Relaxed structures from a DFT study of MeSO3H adsorbed on amorphous SiO2 with 2.1 OSiMe3 and 2.1 OH per nm²

They can include metastable forms and reference structures, such as a clean host or a free molecule. Learned potentials proposed many of the starting structures, and made any amorphous part.

A slab (C10H40O63SSi32), relaxed in r2SCAN+rVV10 with the first 34 atoms held:
146
Lattice="12.0481 0 0 -0.1842 12.0409 0 0 0 35" pbc="T T F"
H 6.495 8.504 5
H 1.397 2.37 5.221
H 5.891 4.253 5.189
H 11.44 11.547 5.236
O 0.269 11.591 5.618
O 0.771 2.226 5.933
O 8.161 3.645 6.092
H 10.633 4.226 6.212
Si 6.606 3.958 6.436
Si 6.571 8.685 6.449
Si 0.771 0.764 6.654
O 7.192 10.182 6.744
H 2.94 4.14 6.884
Si 9.444 3.98 7.027
O 5.941 2.668 7.147
O 7.549 7.546 7.092
O 5.076 8.57 7.086
O 2.237 0.405 7.21
O 6.488 5.182 7.481
O 9.145 0.083 7.704
O 11.695 0.874 7.784
O 9.067 5.368 7.81
O 3.884 10.753 7.875
O 9.703 2.679 7.951
Si 7.654 6.183 7.968
Si 7.948 10.878 8
Si 3.326 0.06 8.346
Si 10.2 1.178 8.301
Si 4.285 9.267 8.312
O 8.806 9.659 8.647
O 2.967 8.441 8.835
O 6.863 11.426 9.101
O 5.329 9.28 9.562
O 2.308 11.819 9.685
Si 3.01 4.301 8.333
O 3.017 5.896 8.473
O 4.474 1.162 8.662
Si 5.364 2.517 8.667
O 4.377 3.743 8.988
O 1.797 3.614 9.164
O 7.303 6.47 9.512
Si 2.852 7.026 9.586
O 6.533 2.631 9.801
O 10.346 1.099 9.902
Si 9.19 9.471 10.213
O 1.415 6.796 10.302
O 10.677 10.01 10.442
O 11.732 3.267 10.573
O 4.134 7.04 10.594
Si 1.298 3.326 10.682
O 9.008 7.965 10.738
Si 7.11 11.497 10.701
O 9.048 3.171 10.799
Si 10.458 2.35 10.94
Si 4.981 8.398 10.924
O 7.967 0.865 11.022
Si 7.609 2.439 11.002
Si 7.672 7.067 10.96
Si 1.999 0.308 11.124
O 8.162 10.35 11.114
O 1.981 1.939 11.217
O 0.301 11.859 11.306
O 6.419 7.961 11.524
O 1.685 4.582 11.664
Si 11.451 10.601 11.727
O 5.864 11.352 11.731
Si 1.153 6.125 11.763
O 4.004 9.275 11.869
O 7.988 5.909 12.014
O 0.36 9.384 12.19
O 11.682 6.165 12.333
O 2.721 11.62 12.258
O 10.75 1.78 12.415
O 7.082 2.735 12.508
O 1.923 7.17 12.763
O 10.385 11.174 12.824
Si 3.344 10.285 12.945
Si 1.136 8.502 13.307
H 7.851 10.179 13.355
Si 5.906 11.331 13.371
Si 10.306 0.634 13.455
Si 8.475 5.763 13.559
O 8.734 0.899 13.744
Si 7.412 1.841 13.84
O 9.179 4.32 13.764
O 9.644 6.884 13.828
Si 11.228 6.584 13.869
O 2.269 9.504 13.883
O 7.068 10.312 13.905
O 4.514 10.766 13.943
O 6.202 0.77 13.979
O -0.02 7.963 14.3
H 6.525 6.552 14.489
H 8.876 3.862 14.56
O 7.258 5.923 14.593
H 1.952 3.46 14.68
O 11.152 0.744 14.81
O 11.645 5.452 14.91
O 5.154 7.718 14.907
O 7.481 2.742 15.163
H 0.516 2.645 15.298
H 4.414 3.1 15.275
H 2.564 6.383 15.429
H 6.843 9.453 15.358
H 10.146 9.811 15.387
H 5.08 4.733 15.466
C 1.322 3.332 15.564
H 1.054 10.688 15.761
C 4.927 3.775 15.964
H 8.847 10.857 15.982
Si 0.629 4.966 16.107
H 4.043 10.039 16.075
C 9.868 10.517 16.174
H 1.933 2.868 16.341
C 1.957 6.255 16.33
S 5.419 8.137 16.268
O 6.694 9.06 16.258
Si 11.036 11.963 16.257
H 1.615 0.227 16.453
Si 6.539 3.048 16.521
C 0.747 11.417 16.513
H 1.489 7.215 16.568
H 5.662 0.742 16.729
H 4.267 3.945 16.818
H 3.225 8.642 16.833
C 4.14 9.229 16.793
H 7.778 5.106 17.041
H 2.635 5.994 17.146
H 9.851 9.965 17.117
H 9.73 1.568 17.329
O 5.622 7.149 17.277
C 6.254 1.406 17.363
H 10.793 4.187 17.502
H 0.869 10.955 17.496
H 7.196 0.901 17.594
C 10.694 1.117 17.581
C 7.526 4.196 17.588
H 11.419 1.924 17.696
C 11.66 4.831 17.659
H 4.408 9.596 17.781
H 8.446 3.724 17.944
H 11.288 5.813 17.961
H 5.715 1.541 18.304
H 10.588 0.621 18.549
H 0.188 4.422 18.493
H 6.946 4.498 18.463

A slab (C10H40O63SSi32), relaxed in r2SCAN+rVV10 with the first 34 atoms held:
146
Lattice="12.0481 0 0 -0.1842 12.0409 0 0 0 35" pbc="T T F"
H 6.495 8.504 5
H 1.397 2.37 5.221
H 5.891 4.253 5.189
H 11.44 11.547 5.236
O 0.269 11.591 5.618
O 0.771 2.226 5.933
O 8.161 3.645 6.092
H 10.633 4.226 6.212
Si 6.606 3.958 6.436
Si 6.571 8.685 6.449
Si 0.771 0.764 6.654
O 7.192 10.182 6.744
H 2.94 4.14 6.884
Si 9.444 3.98 7.027
O 5.941 2.668 7.147
O 7.549 7.546 7.092
O 5.076 8.57 7.086
O 2.237 0.405 7.21
O 6.488 5.182 7.481
O 9.145 0.083 7.704
O 11.695 0.874 7.784
O 9.067 5.368 7.81
O 3.884 10.753 7.875
O 9.703 2.679 7.951
Si 7.654 6.183 7.968
Si 7.948 10.878 8
Si 3.326 0.06 8.346
Si 10.2 1.178 8.301
Si 4.285 9.267 8.312
O 8.806 9.659 8.647
O 2.967 8.441 8.835
O 6.863 11.426 9.101
O 5.329 9.28 9.562
O 2.308 11.819 9.685
Si 3.014 4.299 8.331
O 3.021 5.895 8.459
O 4.473 1.162 8.66
Si 5.364 2.515 8.666
O 4.382 3.744 8.989
O 1.802 3.607 9.156
O 7.314 6.449 9.526
Si 2.848 7.02 9.575
O 6.538 2.62 9.795
O 10.341 1.098 9.906
Si 9.198 9.48 10.212
O 1.405 6.779 10.278
O 10.675 10.032 10.467
O 11.74 3.267 10.567
O 4.132 7.031 10.581
Si 1.309 3.324 10.677
O 9.004 7.972 10.729
Si 7.097 11.485 10.701
O 9.047 3.171 10.78
Si 10.461 2.357 10.934
Si 4.959 8.401 10.917
Si 7.609 2.44 11.001
Si 7.665 7.084 10.961
Si 2.008 0.301 11.134
O 7.933 0.858 11.076
O 8.168 10.355 11.106
O 1.979 1.933 11.213
O 0.318 11.837 11.359
O 6.398 7.965 11.525
O 1.714 4.582 11.648
O 5.839 11.274 11.692
Si 1.18 6.126 11.756
O 3.962 9.265 11.846
Si 11.407 10.623 11.781
O 7.977 5.987 12.094
O 0.228 9.37 12.312
O 2.756 11.636 12.258
O 10.722 1.832 12.43
O 11.725 6.128 12.371
O 7.109 2.797 12.502
O 1.946 7.215 12.704
O 10.318 11.254 12.828
Si 3.355 10.286 12.944
Si 1.142 8.497 13.331
H 7.91 10.199 13.321
Si 5.936 11.26 13.339
Si 10.284 0.706 13.498
Si 8.377 6.125 13.669
O 6.185 0.739 13.848
Si 7.34 1.858 13.827
H 4.335 3.355 13.841
O 9.736 6.996 13.829
O 8.742 1.049 13.872
Si 11.284 6.545 13.905
H 6.411 7.249 13.931
O 2.243 9.547 13.871
O 7.13 10.316 13.874
O 4.544 10.716 13.934
H 5.232 4.861 14.061
O 8.707 4.718 14.343
O 7.178 6.933 14.434
O 0.106 7.856 14.393
C 4.666 4.086 14.585
O 4.545 7.724 14.616
H 8.043 4.118 14.727
O 11.177 0.779 14.825
O 11.587 5.344 14.905
H 3.784 4.571 15.006
O 7.122 2.766 15.143
H 10.579 9.686 15.241
H 9.097 10.512 15.74
H 1.293 11.073 15.718
H 4.436 1.125 15.817
H 0.662 2.782 15.914
Si 5.688 3.265 15.902
H 6.587 7.492 15.885
C 10.143 10.33 16.008
S 4.491 7.679 16.058
H 1.948 3.952 16.24
H 4.318 10.018 16.246
Si 11.08 11.923 16.23
Si 11.783 4.985 16.515
H 2.759 9.171 16.456
C 4.814 1.78 16.604
C 0.971 3.597 16.573
O 5.963 7.773 16.611
C 0.838 11.614 16.552
H 1.569 0.511 16.68
H 9.69 3.661 16.666
O 3.809 6.579 16.675
C 3.818 9.169 16.706
H 6.87 5.213 16.858
H 10.143 9.767 16.946
H 1.361 6.771 17.038
H 5.476 1.196 17.25
H 3.964 2.108 17.209
C 10.13 4.495 17.214
H 9.431 5.332 17.157
C 6.272 4.39 17.252
H 11.748 7.345 17.269
H 9.455 1.127 17.359
C 0.371 6.493 17.403
H 0.976 11.018 17.457
C 10.49 0.871 17.601
H 1.088 3.199 17.584
H 11.029 1.8 17.787
H 5.431 4.829 17.791
H 3.957 9.15 17.785
H 6.895 3.837 17.96
H 10.218 4.207 18.265
H 10.481 0.294 18.53
H 0.456 6.297 18.475

A slab (C10H40O63SSi32), relaxed in r2SCAN+rVV10 with the first 34 atoms held:
146
Lattice="12.0481 0 0 -0.1842 12.0409 0 0 0 35" pbc="T T F"
H 6.495 8.504 5
H 1.397 2.37 5.221
H 5.891 4.253 5.189
H 11.44 11.547 5.236
O 0.269 11.591 5.618
O 0.771 2.226 5.933
O 8.161 3.645 6.092
H 10.633 4.226 6.212
Si 6.606 3.958 6.436
Si 6.571 8.685 6.449
Si 0.771 0.764 6.654
O 7.192 10.182 6.744
H 2.94 4.14 6.884
Si 9.444 3.98 7.027
O 5.941 2.668 7.147
O 7.549 7.546 7.092
O 5.076 8.57 7.086
O 2.237 0.405 7.21
O 6.488 5.182 7.481
O 9.145 0.083 7.704
O 11.695 0.874 7.784
O 9.067 5.368 7.81
O 3.884 10.753 7.875
O 9.703 2.679 7.951
Si 7.654 6.183 7.968
Si 7.948 10.878 8
Si 3.326 0.06 8.346
Si 10.2 1.178 8.301
Si 4.285 9.267 8.312
O 8.806 9.659 8.647
O 2.967 8.441 8.835
O 6.863 11.426 9.101
O 5.329 9.28 9.562
O 2.308 11.819 9.685
Si 3.01 4.301 8.333
O 3.017 5.896 8.474
O 4.474 1.162 8.662
Si 5.364 2.517 8.667
O 4.377 3.743 8.988
O 1.797 3.613 9.164
O 7.304 6.469 9.513
Si 2.852 7.026 9.586
O 6.533 2.631 9.801
O 10.347 1.099 9.902
Si 9.19 9.471 10.213
O 1.414 6.797 10.302
O 10.677 10.01 10.442
O 11.733 3.267 10.573
O 4.133 7.041 10.594
Si 1.299 3.325 10.682
O 9.009 7.966 10.738
Si 7.11 11.498 10.701
O 9.049 3.171 10.799
Si 10.459 2.35 10.94
Si 4.982 8.398 10.924
O 7.969 0.865 11.02
Si 7.61 2.439 11.002
Si 7.673 7.067 10.96
Si 2 0.308 11.124
O 8.162 10.351 11.114
O 1.982 1.939 11.218
O 0.302 11.858 11.306
O 6.42 7.961 11.523
O 1.687 4.582 11.664
Si 11.452 10.6 11.726
O 5.865 11.355 11.732
Si 1.154 6.125 11.763
O 4.007 9.275 11.87
O 7.991 5.91 12.014
O 0.361 9.383 12.189
O 11.684 6.163 12.337
O 2.722 11.62 12.258
O 10.751 1.779 12.415
O 7.083 2.735 12.508
O 1.925 7.17 12.762
O 10.387 11.172 12.826
Si 3.346 10.285 12.945
Si 1.138 8.502 13.307
H 7.852 10.181 13.355
Si 5.907 11.334 13.373
Si 10.307 0.632 13.455
Si 8.48 5.758 13.558
O 8.735 0.896 13.741
Si 7.415 1.841 13.841
O 9.191 4.316 13.752
O 9.646 6.882 13.832
Si 11.23 6.583 13.873
O 2.271 9.503 13.883
O 7.069 10.313 13.905
O 4.515 10.767 13.944
O 6.204 0.771 13.983
O -0.018 7.964 14.301
H 6.532 6.54 14.497
H 1.956 3.468 14.607
H 8.901 3.859 14.554
O 7.263 5.907 14.594
O 11.152 0.745 14.81
O 11.647 5.455 14.919
O 5.169 7.714 14.912
H 0.534 2.643 15.247
O 7.492 2.744 15.161
H 4.43 3.09 15.325
H 2.588 6.379 15.384
H 6.853 9.456 15.358
H 10.14 9.813 15.391
C 1.345 3.329 15.503
H 5.085 4.727 15.527
H 1.056 10.673 15.745
C 4.949 3.761 16.015
H 8.851 10.867 15.995
Si 0.662 4.955 16.082
H 4.054 10.032 16.078
C 9.871 10.521 16.18
H 1.973 2.857 16.261
C 1.992 6.244 16.291
S 5.436 8.135 16.272
O 6.709 9.062 16.258
Si 11.047 11.961 16.255
H 1.629 0.214 16.426
Si 6.575 3.041 16.538
H 1.526 7.201 16.542
C 0.758 11.408 16.496
H 5.718 0.728 16.753
H 3.242 8.635 16.842
C 4.155 9.224 16.798
H 4.301 3.914 16.881
H 7.807 5.107 17.042
H 2.681 5.979 17.098
H 9.857 9.969 17.123
H 9.767 1.579 17.344
O 5.644 7.149 17.282
C 6.316 1.395 17.379
H 10.857 4.166 17.514
H 0.886 10.95 17.48
H 7.265 0.895 17.592
C 10.727 1.115 17.587
C 7.574 4.192 17.59
H 11.464 1.912 17.701
C 11.733 4.801 17.658
H 4.425 9.594 17.785
H 8.505 3.728 17.925
H 11.377 5.781 17.985
H 5.791 1.522 18.329
H 0.28 4.375 18.47
H 7.009 4.485 18.478
H 10.622 0.615 18.553

A slab (C10H40O63SSi32), relaxed in r2SCAN+rVV10 with the first 34 atoms held:
146
Lattice="12.0481 0 0 -0.1842 12.0409 0 0 0 35" pbc="T T F"
H 6.495 8.504 5
H 1.397 2.37 5.221
H 5.891 4.253 5.189
H 11.44 11.547 5.236
O 0.269 11.591 5.618
O 0.771 2.226 5.933
O 8.161 3.645 6.092
H 10.633 4.226 6.212
Si 6.606 3.958 6.436
Si 6.571 8.685 6.449
Si 0.771 0.764 6.654
O 7.192 10.182 6.744
H 2.94 4.14 6.884
Si 9.444 3.98 7.027
O 5.941 2.668 7.147
O 7.549 7.546 7.092
O 5.076 8.57 7.086
O 2.237 0.405 7.21
O 6.488 5.182 7.481
O 9.145 0.083 7.704
O 11.695 0.874 7.784
O 9.067 5.368 7.81
O 3.884 10.753 7.875
O 9.703 2.679 7.951
Si 7.654 6.183 7.968
Si 7.948 10.878 8
Si 3.326 0.06 8.346
Si 10.2 1.178 8.301
Si 4.285 9.267 8.312
O 8.806 9.659 8.647
O 2.967 8.441 8.835
O 6.863 11.426 9.101
O 5.329 9.28 9.562
O 2.308 11.819 9.685
Si 3.014 4.299 8.331
O 3.023 5.895 8.458
O 4.474 1.162 8.66
Si 5.364 2.514 8.666
O 4.382 3.744 8.99
O 1.802 3.607 9.156
O 7.313 6.449 9.525
Si 2.849 7.02 9.574
O 6.538 2.62 9.796
O 10.34 1.097 9.906
Si 9.197 9.479 10.212
O 1.406 6.779 10.277
O 10.676 10.029 10.466
O 11.74 3.265 10.568
O 4.133 7.031 10.581
Si 1.308 3.324 10.678
O 9.004 7.971 10.729
Si 7.097 11.485 10.702
O 9.047 3.17 10.784
Si 10.461 2.355 10.935
Si 4.959 8.401 10.917
Si 7.609 2.439 11.002
Si 7.664 7.083 10.961
Si 2.007 0.3 11.133
O 7.934 0.857 11.074
O 8.168 10.354 11.106
O 1.979 1.933 11.214
O 0.316 11.838 11.355
O 6.398 7.965 11.524
O 1.712 4.582 11.649
O 5.84 11.277 11.694
Si 1.179 6.125 11.754
O 3.962 9.265 11.846
Si 11.409 10.622 11.778
O 7.975 5.984 12.092
O 0.236 9.371 12.307
O 2.752 11.633 12.259
O 10.724 1.828 12.431
O 11.722 6.132 12.363
O 7.106 2.793 12.503
O 1.946 7.212 12.705
O 10.32 11.249 12.827
Si 3.354 10.284 12.944
Si 1.143 8.496 13.33
H 7.905 10.192 13.315
Si 5.936 11.261 13.341
Si 10.284 0.7 13.497
Si 8.379 6.118 13.666
Si 7.341 1.854 13.828
O 9.734 6.995 13.827
O 6.184 0.738 13.856
O 8.74 1.041 13.866
H 4.299 3.337 13.904
Si 11.283 6.546 13.899
H 6.395 7.212 13.949
O 2.246 9.542 13.873
O 7.13 10.316 13.874
O 4.543 10.716 13.934
H 5.232 4.828 14.056
O 8.719 4.708 14.33
O 7.179 6.917 14.439
O 0.103 7.858 14.388
C 4.668 4.079 14.618
O 4.553 7.715 14.633
H 8.059 4.108 14.722
O 11.173 0.772 14.827
O 11.591 5.342 14.894
O 7.136 2.764 15.145
H 3.811 4.592 15.056
H 10.567 9.681 15.242
H 9.089 10.508 15.745
H 1.284 11.055 15.717
H 4.485 1.122 15.884
H 0.627 2.75 15.893
Si 5.716 3.273 15.924
H 6.616 7.532 15.886
C 10.134 10.324 16.01
S 4.52 7.696 16.077
H 1.942 3.899 16.174
H 4.304 10.033 16.232
Si 11.076 11.915 16.231
C 0.967 3.565 16.537
Si 11.801 4.972 16.499
H 2.763 9.161 16.463
C 0.833 11.601 16.549
O 5.997 7.832 16.609
H 1.568 0.496 16.673
C 4.862 1.793 16.659
H 9.698 3.667 16.67
O 3.871 6.593 16.723
C 3.823 9.183 16.707
H 6.904 5.241 16.83
H 10.136 9.76 16.947
H 1.408 6.737 17.006
C 6.325 4.416 17.248
C 10.149 4.499 17.213
H 9.456 5.342 17.16
H 5.535 1.227 17.308
H 4.013 2.122 17.264
H 11.804 7.327 17.267
H 9.456 1.124 17.364
C 0.42 6.467 17.385
H 1.104 3.173 17.548
H 0.971 11.007 17.457
C 10.491 0.865 17.604
H 11.033 1.793 17.788
H 5.493 4.853 17.802
H 3.969 9.181 17.785
H 6.971 3.877 17.945
H 10.242 4.212 18.264
H 10.483 0.289 18.533
H 0.52 6.265 18.455

A slab (C9H36O60Si32), relaxed in r2SCAN+rVV10 with the first 34 atoms held:
137
Lattice="12.0481 0 0 -0.1842 12.0409 0 0 0 31" pbc="T T F"
H 6.495 8.504 5
H 1.397 2.37 5.221
H 5.891 4.253 5.189
H 11.44 11.547 5.236
O 0.269 11.591 5.618
O 0.771 2.226 5.933
O 8.161 3.645 6.092
H 10.633 4.226 6.212
Si 6.606 3.958 6.436
Si 6.571 8.685 6.449
Si 0.771 0.764 6.654
O 7.192 10.182 6.744
H 2.94 4.14 6.884
Si 9.444 3.98 7.027
O 5.941 2.668 7.147
O 7.549 7.546 7.092
O 5.076 8.57 7.086
O 2.237 0.405 7.21
O 6.488 5.182 7.481
O 9.145 0.083 7.704
O 11.695 0.874 7.784
O 9.067 5.368 7.81
O 3.884 10.753 7.875
O 9.703 2.679 7.951
Si 7.654 6.183 7.968
Si 7.948 10.878 8
Si 3.326 0.06 8.346
Si 10.2 1.178 8.301
Si 4.285 9.267 8.312
O 8.806 9.659 8.647
O 2.967 8.441 8.835
O 6.863 11.426 9.101
O 5.329 9.28 9.562
O 2.308 11.819 9.685
Si 3.016 4.296 8.331
O 3.02 5.893 8.454
O 4.473 1.162 8.66
Si 5.365 2.513 8.666
O 4.385 3.744 8.991
O 1.807 3.601 9.162
O 7.318 6.439 9.528
Si 2.854 7.017 9.571
O 6.538 2.61 9.797
O 10.338 1.094 9.907
Si 9.203 9.472 10.21
O 1.412 6.779 10.275
O 10.682 10.023 10.475
O 11.739 3.255 10.565
O 4.142 7.022 10.571
Si 1.307 3.316 10.681
O 9.011 7.963 10.719
Si 7.102 11.477 10.701
O 9.043 3.163 10.789
Si 10.458 2.351 10.937
Si 4.968 8.394 10.909
Si 7.607 2.429 11.004
Si 7.668 7.079 10.964
Si 2.011 0.292 11.139
O 7.937 0.849 11.081
O 8.177 10.352 11.103
O 1.981 1.926 11.221
O 0.32 11.832 11.369
O 6.412 7.986 11.504
O 1.698 4.578 11.653
Si 1.167 6.124 11.747
O 5.846 11.264 11.696
O 3.962 9.243 11.846
Si 11.404 10.62 11.791
O 7.966 6.005 12.117
O 11.703 6.153 12.332
O 0.23 9.377 12.339
O 2.76 11.619 12.264
O 10.721 1.83 12.435
O 7.094 2.773 12.505
O 1.941 7.196 12.711
O 10.305 11.256 12.828
Si 3.359 10.266 12.946
Si 1.14 8.482 13.343
H 7.964 10.253 13.328
Si 5.948 11.221 13.342
Si 10.285 0.708 13.508
H 4.282 3.334 13.678
Si 8.304 6.242 13.706
Si 7.33 1.85 13.839
H 5.213 4.83 13.832
O 9.715 7.053 13.797
O 7.142 10.237 13.836
O 6.215 0.689 13.875
O 8.748 1.067 13.901
Si 11.243 6.555 13.867
O 2.269 9.504 13.877
O 4.566 10.655 13.933
H 6.989 8.011 14.212
C 4.622 4.095 14.385
O 8.581 4.852 14.44
O 7.13 7.084 14.437
O 0.1 7.83 14.392
H 7.923 4.203 14.735
O 11.187 0.764 14.828
H 3.737 4.614 14.763
O 11.515 5.319 14.835
O 7.061 2.787 15.126
H 10.565 9.673 15.208
H 1.321 10.994 15.698
H 4.425 1.184 15.847
H 0.546 2.676 15.759
Si 5.606 3.359 15.784
H 9.109 10.508 15.767
H 1.882 3.812 15.943
C 10.16 10.309 15.997
Si 11.119 11.889 16.223
C 0.932 3.49 16.376
Si 11.774 4.905 16.419
H 6.582 5.503 16.534
C 0.878 11.572 16.512
H 1.616 0.468 16.598
C 4.72 1.935 16.582
H 9.684 3.601 16.651
H 1.399 6.683 16.871
H 10.18 9.729 16.924
C 6.109 4.646 17.02
H 3.814 2.289 17.082
C 10.149 4.429 17.187
H 9.453 5.271 17.154
H 5.346 1.447 17.333
C 0.453 6.368 17.317
H 11.826 7.226 17.29
H 9.516 1.082 17.406
H 1.136 3.097 17.376
H 1.031 11.007 17.436
C 10.557 0.824 17.619
H 5.233 5.015 17.56
H 11.099 1.751 17.804
H 6.809 4.238 17.753
H 10.277 4.135 18.232
H 0.64 6.122 18.365
H 10.572 0.236 18.541
